Relaxed surfaces of Co2AlSi2 (P-3m1)

Miller indices refer to the conventional cell with roughly a = 3.9 Å, c = 4.6 Å. A slab's termination, or an adsorbate's site, needn't be the most stable one. Unless it was free, the lattice is the bulk crystal's, which may come from another functional.

A (11-20) slab (4 Al, 8 Co and 8 Si atoms), relaxed in RPBE:
20
Lattice="4.6492 0 0 0 6.8578 0 0 0 19.9591" pbc="T T F"
Al 0 0 6.872
Si 1.638 2.338 7.065
Co 3.937 2.294 7.053
Si 3.011 4.519 7.065
Co 0.712 4.564 7.053
Si 3.04 1.154 8.949
Si 1.61 5.704 8.949
Co 0.764 1.113 9.011
Al 0 3.429 8.996
Co 3.885 5.744 9.011
Co 3.885 2.315 10.948
Co 0.764 4.542 10.948
Al 0 0 10.963
Si 1.61 2.275 11.01
Si 3.04 4.583 11.01
Co 0.712 1.135 12.906
Si 3.011 1.09 12.894
Co 3.937 5.723 12.906
Si 1.638 5.767 12.894
Al 0 3.429 13.087

A (11-20) slab with H added as an adsorbate (8 Al, 16 Co, 1 H and 16 Si atoms), relaxed in RPBE with the first 20 atoms held:
41
Lattice="4.6492 6.8578 0 -4.6492 6.8578 0 0 0 19.9591" pbc="T T F"
Al 0 0 5.622
Al 0 6.858 5.622
Co -0.712 2.294 5.803
Si -1.638 4.519 5.815
Si 3.011 4.519 5.815
Co 0.712 4.564 5.803
Si -3.011 9.196 5.815
Co -0.712 9.151 5.803
Si 1.638 9.196 5.815
Co 0.712 11.422 5.803
Al 0 3.429 7.746
Si -3.04 5.704 7.699
Si 1.61 5.704 7.699
Si -1.61 8.012 7.699
Si 3.04 8.012 7.699
Al 0 10.287 7.746
Co -0.764 5.744 7.761
Co 3.885 5.744 7.761
Co -3.885 7.971 7.761
Co 0.764 7.971 7.761
Co -0.763 2.328 9.711
Co 0.766 4.545 9.706
Si -1.604 4.579 9.728
Al -0.015 6.847 9.719
Al 4.625 6.862 9.703
Si -3.034 9.12 9.747
Co -0.76 9.168 9.702
Co 0.774 11.402 9.708
Si 3.043 4.578 9.752
Si 1.609 9.12 9.757
Co 0.715 1.132 11.647
Si -3.033 5.806 11.604
Si 1.647 5.779 11.611
Si 3.018 7.943 11.643
Co -0.744 5.673 11.733
Si -1.637 7.945 11.658
Co 0.703 7.967 11.656
Co -0.71 12.579 11.653
Al 0.068 3.414 11.823
Al -0.017 10.28 11.832
H -1.043 4.497 12.769

A (11-20) slab with H added as an adsorbate (8 Al, 16 Co, 1 H and 16 Si atoms), relaxed in RPBE with the first 20 atoms held:
41
Lattice="4.6492 6.8578 0 -4.6492 6.8578 0 0 0 19.9591" pbc="T T F"
Al 0 0 5.622
Al 0 6.858 5.622
Co -0.712 2.294 5.803
Si -1.638 4.519 5.815
Si 3.011 4.519 5.815
Co 0.712 4.564 5.803
Si -3.011 9.196 5.815
Co -0.712 9.151 5.803
Si 1.638 9.196 5.815
Co 0.712 11.422 5.803
Al 0 3.429 7.746
Si -3.04 5.704 7.699
Si 1.61 5.704 7.699
Si -1.61 8.012 7.699
Si 3.04 8.012 7.699
Al 0 10.287 7.746
Co -0.764 5.744 7.761
Co 3.885 5.744 7.761
Co -3.885 7.971 7.761
Co 0.764 7.971 7.761
Al 0 0 9.711
Co -0.758 2.307 9.709
Co 0.772 4.546 9.708
Si -1.596 4.573 9.733
Al 0 6.858 9.712
Si 1.596 9.143 9.733
Co -0.772 9.17 9.708
Co 0.758 11.409 9.709
Si 3.041 4.58 9.763
Si -3.041 9.136 9.763
Si -2.973 5.726 11.589
Si 2.973 7.99 11.589
Co 0.654 1.108 11.701
Co -0.702 5.729 11.655
Si 1.657 5.77 11.668
Si -1.657 7.946 11.668
Co 0.702 7.987 11.655
Co -0.654 12.608 11.701
Al 0.015 3.433 11.851
Al -0.015 10.283 11.851
H 0 0 12.813

A (11-20) slab with CO added as an adsorbate (8 Al, 1 C, 16 Co, 1 O and 16 Si atoms), relaxed in RPBE with the first 20 atoms held:
42
Lattice="4.6492 6.8578 0 -4.6492 6.8578 0 0 0 19.9591" pbc="T T F"
Al 0 0 5.622
Al 0 6.858 5.622
Co -0.712 2.294 5.803
Si -1.638 4.519 5.815
Si 3.011 4.519 5.815
Co 0.712 4.564 5.803
Si -3.011 9.196 5.815
Co -0.712 9.151 5.803
Si 1.638 9.196 5.815
Co 0.712 11.422 5.803
Al 0 3.429 7.746
Si -3.04 5.704 7.699
Si 1.61 5.704 7.699
Si -1.61 8.012 7.699
Si 3.04 8.012 7.699
Al 0 10.287 7.746
Co -0.764 5.744 7.761
Co 3.885 5.744 7.761
Co -3.885 7.971 7.761
Co 0.764 7.971 7.761
Co -0.743 2.295 9.733
Si -1.613 4.592 9.742
Co 0.758 4.553 9.692
Al -4.632 6.868 9.742
Al 0.016 6.861 9.701
Si 1.606 9.144 9.75
Si -3.044 9.168 9.728
Co -0.773 9.177 9.702
Co 0.758 11.412 9.702
Si 3.032 4.602 9.766
Si -3.03 5.727 11.638
Co -0.746 5.756 11.648
Si -1.649 7.94 11.569
Si 2.973 7.934 11.578
Si 1.608 5.771 11.671
Co 0.692 7.991 11.654
Co -0.729 12.574 11.663
Al -0.061 3.486 11.803
Al 0.004 10.28 11.843
Co 0.667 1.221 11.863
C 0.847 1.42 13.6
O 0.985 1.518 14.751

A (11-20) slab with CO added as an adsorbate (8 Al, 1 C, 16 Co, 1 O and 16 Si atoms), relaxed in RPBE with the first 20 atoms held:
42
Lattice="4.6492 6.8578 0 -4.6492 6.8578 0 0 0 19.9591" pbc="T T F"
Al 0 0 5.622
Al 0 6.858 5.622
Co -0.712 2.294 5.803
Si -1.638 4.519 5.815
Si 3.011 4.519 5.815
Co 0.712 4.564 5.803
Si -3.011 9.196 5.815
Co -0.712 9.151 5.803
Si 1.638 9.196 5.815
Co 0.712 11.422 5.803
Al 0 3.429 7.746
Si -3.04 5.704 7.699
Si 1.61 5.704 7.699
Si -1.61 8.012 7.699
Si 3.04 8.012 7.699
Al 0 10.287 7.746
Co -0.764 5.744 7.761
Co 3.885 5.744 7.761
Co -3.885 7.971 7.761
Co 0.764 7.971 7.761
Al 0 0 9.737
Co -0.753 2.303 9.71
Co 0.776 4.543 9.718
Si -1.586 4.565 9.714
Si 3.038 4.573 9.741
Al 0 6.858 9.708
Si -3.038 9.142 9.741
Co -0.776 9.173 9.718
Si 1.586 9.151 9.714
Co 0.753 11.412 9.71
Si -2.94 5.674 11.548
Si 2.94 8.042 11.548
Co -0.69 5.733 11.649
Co 0.69 7.983 11.649
Si 1.673 5.775 11.69
Si -1.673 7.94 11.69
Co 0.622 1.102 11.768
Co -0.622 12.613 11.768
Al 0.029 3.439 11.869
Al -0.029 10.277 11.869
C 0 0 13.256
O 0 0 14.436
